Relaxed crystal structures

VCo (Pm-3m), no spin, relaxed in r2SCAN:
{"group": "Pm-3m", "cell": {"a": 2.854}, "sites": [["V", "1a", 0, 0, 0], ["Co", "1b", 0.5, 0.5, 0.5]]}
